Relaxed structures from a DFT study of Pt(cod) adsorbed on Si-terminated PtSi(011) (axes b < a < c)

They can include metastable forms and reference structures, such as a clean host or a free molecule. Learned potentials proposed many of the starting structures, and made any amorphous part.

A slab (C8H12Pt49Si48), relaxed in rev-vdW-DF2 with the first 48 atoms held:
117
Lattice="13.2958 0 0 -5.9615 11.8844 0 0 0 27.5" pbc="T T F"
Si 6.135 1.099 6
Si 12.101 1.52 6
Si 1.321 4.07 6
Si 7.286 4.491 6
Si -3.494 7.041 6
Si 2.472 7.462 6
Si 4.988 10.012 6
Si -2.342 10.433 6
Pt 3.877 0.831 6.859
Pt 8.06 2.352 6.859
Pt -0.938 3.802 6.859
Pt 3.245 5.323 6.859
Pt 7.544 6.773 6.859
Pt -1.569 8.294 6.859
Pt 2.729 9.744 6.859
Pt 6.912 11.265 6.859
Pt 10.164 0.376 7.21
Pt 1.167 1.826 7.21
Pt 5.35 3.347 7.21
Pt 9.648 4.797 7.21
Pt 0.535 6.318 7.21
Pt 4.834 7.768 7.21
Pt -4.279 9.289 7.21
Pt 0.019 10.739 7.21
Si 7.906 0.108 8.069
Si 10.422 2.658 8.069
Si 3.091 3.079 8.069
Si 5.607 5.629 8.069
Si -1.723 6.051 8.069
Si 0.793 8.601 8.069
Si 6.758 9.022 8.069
Si -4.021 11.572 8.069
Si 4.608 0.151 9.099
Si 7.124 2.701 9.099
Si -0.206 3.122 9.099
Si 2.31 5.672 9.099
Si 8.275 6.093 9.099
Si -2.505 8.643 9.099
Si 3.461 9.065 9.099
Si 5.977 11.615 9.099
Pt 0.567 0.984 9.958
Pt 4.866 2.433 9.958
Pt 9.049 3.955 9.958
Pt 0.051 5.405 9.958
Pt 4.234 6.926 9.958
Pt 8.533 8.376 9.958
Pt -0.58 9.897 9.958
Pt 3.719 11.347 9.958
Pt 5.784 9.366 10.235
Pt 6.95 0.468 10.274
Pt 11.158 1.984 10.267
Pt 2.139 3.431 10.275
Pt 6.363 4.937 10.265
Pt -2.686 6.416 10.256
Pt 1.54 7.917 10.268
Pt -3.226 10.874 10.283
Si 7.817 10.556 10.96
Si 2.863 1.299 11.148
Si 8.912 1.658 11.133
Si -1.975 4.282 11.126
Si 4.128 4.609 11.125
Si 6.521 7.232 11.106
Si -0.698 7.585 11.124
Si 1.68 10.213 11.16
Si -0.417 1.247 12.241
Si 4.341 10.543 12.237
Si 5.532 1.625 12.317
Si 8.049 4.169 12.319
Si 0.709 4.617 12.288
Si 3.203 7.148 12.297
Si 9.187 7.589 12.322
Si -1.594 10.164 12.318
Pt 10.572 0.986 12.951
Pt 5.726 3.944 13.039
Pt 0.888 6.936 13.036
Pt 5.197 8.345 13.011
Pt 6.723 10.78 12.973
Pt 1.514 2.413 13.09
Pt 10.012 5.406 13.053
Pt -3.923 9.868 13.102
Pt 0.393 11.328 13.077
Pt -1.24 3.417 13.211
Pt 2.999 4.85 13.199
Pt 7.23 6.38 13.214
Pt -1.799 7.866 13.214
Pt 3.546 0.443 13.265
Pt 7.848 1.863 13.255
Pt 2.444 9.347 13.252
Si 1.204 0.119 14.121
Si 3.816 2.72 14.166
Si 9.791 3.1 14.165
Si -1.012 5.706 14.168
Si 4.942 6.097 14.153
Si 7.396 8.726 14.151
Si 0.159 9.096 14.179
Si 2.776 11.626 14.295
Pt 5.033 10.829 15.009
H 11.931 1.219 15.788
C 0.521 0.175 15.927
H -3.928 9.217 16.021
C 12.272 0.225 16.116
C 7.235 8.907 16.068
H 0.849 1.183 16.265
H 7.227 7.86 16.43
H 5.118 8.689 16.445
C 5.851 9.511 16.453
C -4.774 9.548 16.648
C -4.669 11.078 16.839
H -3.598 11.337 16.769
C 5.858 11.808 17.549
H 8.71 9.097 17.637
H 10.809 0.341 17.675
C 5.809 10.281 17.792
H -4.952 11.324 17.875
H 12.462 0.444 18.284
H 4.874 10.025 18.311
H 6.627 9.948 18.453

A slab (C8H12Pt49Si48), relaxed in rev-vdW-DF2 with the first 48 atoms held:
117
Lattice="13.2958 0 0 -5.9615 11.8844 0 0 0 27.5" pbc="T T F"
Si 6.135 1.099 6
Si 12.101 1.52 6
Si 1.321 4.07 6
Si 7.286 4.491 6
Si -3.494 7.041 6
Si 2.472 7.462 6
Si 4.988 10.012 6
Si -2.342 10.433 6
Pt 3.877 0.831 6.859
Pt 8.06 2.352 6.859
Pt -0.938 3.802 6.859
Pt 3.245 5.323 6.859
Pt 7.544 6.773 6.859
Pt -1.569 8.294 6.859
Pt 2.729 9.744 6.859
Pt 6.912 11.265 6.859
Pt 10.164 0.376 7.21
Pt 1.167 1.826 7.21
Pt 5.35 3.347 7.21
Pt 9.648 4.797 7.21
Pt 0.535 6.318 7.21
Pt 4.834 7.768 7.21
Pt -4.279 9.289 7.21
Pt 0.019 10.739 7.21
Si 7.906 0.108 8.069
Si 10.422 2.658 8.069
Si 3.091 3.079 8.069
Si 5.607 5.629 8.069
Si -1.723 6.051 8.069
Si 0.793 8.601 8.069
Si 6.758 9.022 8.069
Si -4.021 11.572 8.069
Si 4.608 0.151 9.099
Si 7.124 2.701 9.099
Si -0.206 3.122 9.099
Si 2.31 5.672 9.099
Si 8.275 6.093 9.099
Si -2.505 8.643 9.099
Si 3.461 9.065 9.099
Si 5.977 11.615 9.099
Pt 0.567 0.984 9.958
Pt 4.866 2.433 9.958
Pt 9.049 3.955 9.958
Pt 0.051 5.405 9.958
Pt 4.234 6.926 9.958
Pt 8.533 8.376 9.958
Pt -0.58 9.897 9.958
Pt 3.719 11.347 9.958
Pt 6.952 0.476 10.265
Pt 11.176 1.973 10.268
Pt 2.133 3.442 10.256
Pt 6.349 4.938 10.251
Pt -2.67 6.418 10.265
Pt 1.55 7.91 10.267
Pt 5.796 9.374 10.284
Pt -3.264 10.877 10.271
Si 2.843 1.302 11.122
Si 8.943 1.641 11.122
Si -1.972 4.274 11.128
Si 4.108 4.614 11.101
Si 6.553 7.235 11.092
Si -0.679 7.582 11.131
Si 1.687 10.218 11.123
Si 7.795 10.566 11.101
Si -0.421 1.269 12.284
Si 5.524 1.625 12.285
Si 8.074 4.193 12.282
Si 0.709 4.643 12.292
Si 3.224 7.2 12.292
Si 9.221 7.579 12.285
Si -1.574 10.137 12.293
Si 4.363 10.591 12.272
Pt 10.539 1 13.05
Pt 1.556 2.468 13.039
Pt 5.72 3.935 13.016
Pt 5.216 8.437 12.994
Pt 10.058 5.4 13.057
Pt 0.913 6.939 13.069
Pt -3.91 9.894 13.071
Pt 0.395 11.349 13.05
Pt 3.563 0.415 13.198
Pt 7.837 1.91 13.204
Pt -1.228 3.412 13.211
Pt 3.023 4.884 13.212
Pt 7.273 6.342 13.164
Pt -1.783 7.854 13.215
Pt 2.413 9.364 13.211
Pt 6.691 10.883 13.17
Si 4.959 6.052 14.065
Si 7.508 8.729 14.062
Si 1.291 0.222 14.187
Si 3.812 2.7 14.161
Si 9.78 3.155 14.176
Si -0.991 5.703 14.199
Si 0.146 9.102 14.197
Si 2.671 11.646 14.186
Pt 6.072 7.535 15.5
H 3.492 8.348 16.059
H 5.176 10.03 16.283
H 8.45 6.905 16.749
C 4.317 8.131 16.748
H 6.721 5.255 16.886
C 5.301 9.131 16.894
H 3.433 6.266 17.227
C 7.494 7.227 17.175
C 6.478 6.248 17.274
H 8.282 9.169 17.503
C 4.059 7.015 17.735
C 7.549 8.504 17.986
C 6.203 9.256 18.111
C 5.332 6.321 18.273
H 6.416 10.322 18.277
H 5.069 5.296 18.573
H 3.456 7.402 18.579
H 7.951 8.281 18.993
H 5.653 8.912 19
H 5.688 6.825 19.185

A slab (C8H12Pt49Si48), relaxed in rev-vdW-DF2 with the first 48 atoms held:
117
Lattice="13.2958 0 0 -5.9615 11.8844 0 0 0 27.5" pbc="T T F"
Si 6.135 1.099 6
Si 12.101 1.52 6
Si 1.321 4.07 6
Si 7.286 4.491 6
Si -3.494 7.041 6
Si 2.472 7.462 6
Si 4.988 10.012 6
Si -2.342 10.433 6
Pt 3.877 0.831 6.859
Pt 8.06 2.352 6.859
Pt -0.938 3.802 6.859
Pt 3.245 5.323 6.859
Pt 7.544 6.773 6.859
Pt -1.569 8.294 6.859
Pt 2.729 9.744 6.859
Pt 6.912 11.265 6.859
Pt 10.164 0.376 7.21
Pt 1.167 1.826 7.21
Pt 5.35 3.347 7.21
Pt 9.648 4.797 7.21
Pt 0.535 6.318 7.21
Pt 4.834 7.768 7.21
Pt -4.279 9.289 7.21
Pt 0.019 10.739 7.21
Si 7.906 0.108 8.069
Si 10.422 2.658 8.069
Si 3.091 3.079 8.069
Si 5.607 5.629 8.069
Si -1.723 6.051 8.069
Si 0.793 8.601 8.069
Si 6.758 9.022 8.069
Si -4.021 11.572 8.069
Si 4.608 0.151 9.099
Si 7.124 2.701 9.099
Si -0.206 3.122 9.099
Si 2.31 5.672 9.099
Si 8.275 6.093 9.099
Si -2.505 8.643 9.099
Si 3.461 9.065 9.099
Si 5.977 11.615 9.099
Pt 0.567 0.984 9.958
Pt 4.866 2.433 9.958
Pt 9.049 3.955 9.958
Pt 0.051 5.405 9.958
Pt 4.234 6.926 9.958
Pt 8.533 8.376 9.958
Pt -0.58 9.897 9.958
Pt 3.719 11.347 9.958
Pt 6.949 0.476 10.267
Pt 11.178 1.971 10.266
Pt 2.141 3.433 10.251
Pt 6.355 4.927 10.286
Pt -2.674 6.418 10.268
Pt 1.546 7.919 10.265
Pt 5.798 9.387 10.27
Pt -3.268 10.877 10.256
Si 2.856 1.284 11.102
Si 8.95 1.633 11.124
Si -1.97 4.272 11.123
Si 4.103 4.643 11.091
Si 6.524 7.249 11.1
Si -0.684 7.582 11.127
Si 1.693 10.221 11.131
Si 7.797 10.553 11.122
Si -0.451 1.211 12.285
Si 5.563 1.655 12.293
Si 8.082 4.193 12.275
Si 0.699 4.64 12.281
Si 3.21 7.185 12.282
Si 9.229 7.62 12.284
Si -1.557 10.145 12.292
Si 4.378 10.569 12.293
Pt 1.528 2.42 13.018
Pt 5.775 3.988 13.003
Pt 10.037 5.413 13.05
Pt -3.881 9.925 13.039
Pt 10.541 0.986 13.051
Pt 0.888 6.957 13.056
Pt 5.207 8.374 13.068
Pt 0.404 11.356 13.069
Pt 3.584 0.436 13.213
Pt 7.862 1.9 13.212
Pt -1.233 3.406 13.205
Pt 2.977 4.888 13.157
Pt 7.299 6.405 13.171
Pt -1.79 7.862 13.211
Pt 2.43 9.357 13.215
Pt 6.681 10.801 13.199
Si 3.765 2.691 14.07
Si 5.003 6.173 14.053
Si 1.277 0.163 14.159
Si 9.786 3.154 14.186
Si -0.993 5.701 14.176
Si 7.525 8.681 14.186
Si 0.153 9.1 14.2
Si 2.681 11.64 14.198
Pt 4.545 4.374 15.501
H 6.506 2.56 16.179
H 7.137 4.86 16.344
H 2.788 6.169 16.631
C 5.892 3.193 16.829
H 2.201 3.857 16.841
C 6.275 4.545 16.941
C 3.525 5.515 17.106
C 3.173 4.153 17.246
H 4.694 1.52 17.335
H 4.806 7.175 17.42
C 5.023 2.452 17.82
C 4.581 6.224 17.925
C 5.9 5.437 18.114
C 3.776 3.233 18.297
H 6.714 6.16 18.273
H 3.009 2.508 18.606
H 5.635 2.149 18.692
H 4.16 6.49 18.915
H 5.853 4.824 19.027
H 4.015 3.825 19.193

A slab (C8H12Pt49Si48), relaxed in rev-vdW-DF2 with the first 48 atoms held:
117
Lattice="13.2958 0 0 -5.9615 11.8844 0 0 0 27.5" pbc="T T F"
Si 6.135 1.099 6
Si 12.101 1.52 6
Si 1.321 4.07 6
Si 7.286 4.491 6
Si -3.494 7.041 6
Si 2.472 7.462 6
Si 4.988 10.012 6
Si -2.342 10.433 6
Pt 3.877 0.831 6.859
Pt 8.06 2.352 6.859
Pt -0.938 3.802 6.859
Pt 3.245 5.323 6.859
Pt 7.544 6.773 6.859
Pt -1.569 8.294 6.859
Pt 2.729 9.744 6.859
Pt 6.912 11.265 6.859
Pt 10.164 0.376 7.21
Pt 1.167 1.826 7.21
Pt 5.35 3.347 7.21
Pt 9.648 4.797 7.21
Pt 0.535 6.318 7.21
Pt 4.834 7.768 7.21
Pt -4.279 9.289 7.21
Pt 0.019 10.739 7.21
Si 7.906 0.108 8.069
Si 10.422 2.658 8.069
Si 3.091 3.079 8.069
Si 5.607 5.629 8.069
Si -1.723 6.051 8.069
Si 0.793 8.601 8.069
Si 6.758 9.022 8.069
Si -4.021 11.572 8.069
Si 4.608 0.151 9.099
Si 7.124 2.701 9.099
Si -0.206 3.122 9.099
Si 2.31 5.672 9.099
Si 8.275 6.093 9.099
Si -2.505 8.643 9.099
Si 3.461 9.065 9.099
Si 5.977 11.615 9.099
Pt 0.567 0.984 9.958
Pt 4.866 2.433 9.958
Pt 9.049 3.955 9.958
Pt 0.051 5.405 9.958
Pt 4.234 6.926 9.958
Pt 8.533 8.376 9.958
Pt -0.58 9.897 9.958
Pt 3.719 11.347 9.958
Pt 6.955 0.476 10.268
Pt 11.175 1.977 10.264
Pt 2.131 3.446 10.271
Pt 6.36 4.934 10.256
Pt -2.679 6.418 10.267
Pt 1.55 7.913 10.265
Pt 5.808 9.375 10.251
Pt -3.274 10.869 10.285
Si 2.855 1.306 11.1
Si 8.945 1.64 11.128
Si -1.973 4.278 11.13
Si 4.13 4.61 11.123
Si 6.523 7.226 11.1
Si -0.679 7.576 11.125
Si 1.697 10.215 11.123
Si 7.77 10.587 11.092
Si -0.455 1.243 12.284
Si 5.561 1.678 12.285
Si 8.072 4.201 12.292
Si 0.712 4.625 12.293
Si 3.217 7.153 12.286
Si 9.232 7.595 12.291
Si -1.546 10.135 12.273
Si 4.367 10.582 12.282
Pt 5.748 3.982 13.041
Pt 5.196 8.363 13.017
Pt -3.855 9.93 12.999
Pt 0.408 11.355 13.049
Pt 10.518 1.014 13.057
Pt 1.541 2.43 13.067
Pt 10.034 5.413 13.068
Pt 0.913 6.928 13.051
Pt 3.631 0.462 13.169
Pt 7.839 1.919 13.211
Pt -1.236 3.414 13.214
Pt 3.015 4.858 13.2
Pt 7.251 6.377 13.211
Pt -1.767 7.842 13.212
Pt 2.435 9.348 13.205
Pt 6.647 10.832 13.162
Si 1.337 0.232 14.066
Si 7.435 8.633 14.059
Si 3.858 2.736 14.189
Si 9.782 3.158 14.198
Si -0.985 5.698 14.197
Si 4.945 6.105 14.162
Si 0.157 9.096 14.186
Si 2.674 11.643 14.176
Pt -5.064 10.302 15.5
H -2.377 10.492 16.129
H -3.326 8.31 16.302
H 5.766 10.008 16.677
C -3.241 10.384 16.795
H 12.719 0.293 16.882
C -3.794 9.092 16.909
C 6.759 10.055 17.136
H 2.833 0.558 17.284
C 7.34 11.337 17.27
H 6.724 7.956 17.438
C -3.438 11.511 17.783
C 7.153 8.836 17.941
C 8.678 8.626 18.098
H 8.864 7.552 18.249
C -4.886 11.673 18.297
H 0.935 0.832 18.616
H -2.746 11.376 18.637
H 6.675 8.886 18.939
H -4.253 9.129 19.006
H -5.046 11.056 19.194

A slab (C8H12Pt49Si48), relaxed in rev-vdW-DF2 with the first 48 atoms held:
117
Lattice="13.2958 0 0 -5.9615 11.8844 0 0 0 27.5" pbc="T T F"
Si 6.135 1.099 6
Si 12.101 1.52 6
Si 1.321 4.07 6
Si 7.286 4.491 6
Si -3.494 7.041 6
Si 2.472 7.462 6
Si 4.988 10.012 6
Si -2.342 10.433 6
Pt 3.877 0.831 6.859
Pt 8.06 2.352 6.859
Pt -0.938 3.802 6.859
Pt 3.245 5.323 6.859
Pt 7.544 6.773 6.859
Pt -1.569 8.294 6.859
Pt 2.729 9.744 6.859
Pt 6.912 11.265 6.859
Pt 10.164 0.376 7.21
Pt 1.167 1.826 7.21
Pt 5.35 3.347 7.21
Pt 9.648 4.797 7.21
Pt 0.535 6.318 7.21
Pt 4.834 7.768 7.21
Pt -4.279 9.289 7.21
Pt 0.019 10.739 7.21
Si 7.906 0.108 8.069
Si 10.422 2.658 8.069
Si 3.091 3.079 8.069
Si 5.607 5.629 8.069
Si -1.723 6.051 8.069
Si 0.793 8.601 8.069
Si 6.758 9.022 8.069
Si -4.021 11.572 8.069
Si 4.608 0.151 9.099
Si 7.124 2.701 9.099
Si -0.206 3.122 9.099
Si 2.31 5.672 9.099
Si 8.275 6.093 9.099
Si -2.505 8.643 9.099
Si 3.461 9.065 9.099
Si 5.977 11.615 9.099
Pt 0.567 0.984 9.958
Pt 4.866 2.433 9.958
Pt 9.049 3.955 9.958
Pt 0.051 5.405 9.958
Pt 4.234 6.926 9.958
Pt 8.533 8.376 9.958
Pt -0.58 9.897 9.958
Pt 3.719 11.347 9.958
Pt 6.95 0.459 10.261
Pt 11.178 1.97 10.272
Pt 2.128 3.459 10.278
Pt 6.359 4.941 10.261
Pt -2.667 6.415 10.268
Pt 1.55 7.909 10.259
Pt 5.806 9.386 10.258
Pt -3.27 10.872 10.251
Si 2.828 1.306 11.067
Si 8.94 1.641 11.123
Si -1.957 4.27 11.125
Si 4.123 4.627 11.124
Si 6.517 7.245 11.12
Si -0.675 7.576 11.135
Si 1.723 10.201 11.12
Si 7.796 10.553 11.12
Si 5.555 1.64 12.25
Si -0.403 1.225 12.298
Si 8.081 4.196 12.284
Si 0.772 4.601 12.305
Si 3.259 7.159 12.297
Si 9.224 7.574 12.293
Si -1.562 10.109 12.273
Si 4.394 10.565 12.294
Pt 5.744 3.94 13.028
Pt 10.066 5.397 13.043
Pt 0.947 6.913 13.038
Pt 5.224 8.38 13.05
Pt -3.896 9.88 13.021
Pt 0.39 11.356 13.025
Pt 3.56 0.414 13.102
Pt 10.548 0.984 13.059
Pt 1.582 2.413 13.128
Pt 7.853 1.929 13.208
Pt -1.186 3.397 13.198
Pt 7.257 6.357 13.191
Pt -1.762 7.844 13.228
Pt 2.446 9.353 13.219
Pt 6.698 10.812 13.206
Pt 3.073 4.867 13.254
Si 1.298 0.159 14.144
Si 3.904 2.685 14.129
Si 9.824 3.153 14.158
Si -0.958 5.691 14.183
Si 4.988 6.125 14.158
Si 7.5 8.651 14.165
Si 0.175 9.101 14.183
Si 2.743 11.631 14.221
H 4.221 0.073 15.388
Pt 6.814 0.439 15.538
H 6.792 3.653 15.754
C 4.261 2.165 15.956
C 4.768 0.729 16.094
H 3.2 2.142 16.308
H 4.613 4.202 16.625
H 8.408 2.177 16.736
C 6.517 3.232 16.739
C 7.344 1.982 16.921
C 4.987 3.187 16.85
H -1.298 10.919 17.396
C 4.635 0.131 17.5
H 6.892 3.972 17.475
C 7.063 0.806 17.667
H 3.649 0.382 17.937
H 4.693 2.999 17.895
H 7.935 0.23 17.991
C 5.779 0.559 18.439
H 5.51 1.465 19.005
H -0.005 11.656 19.185
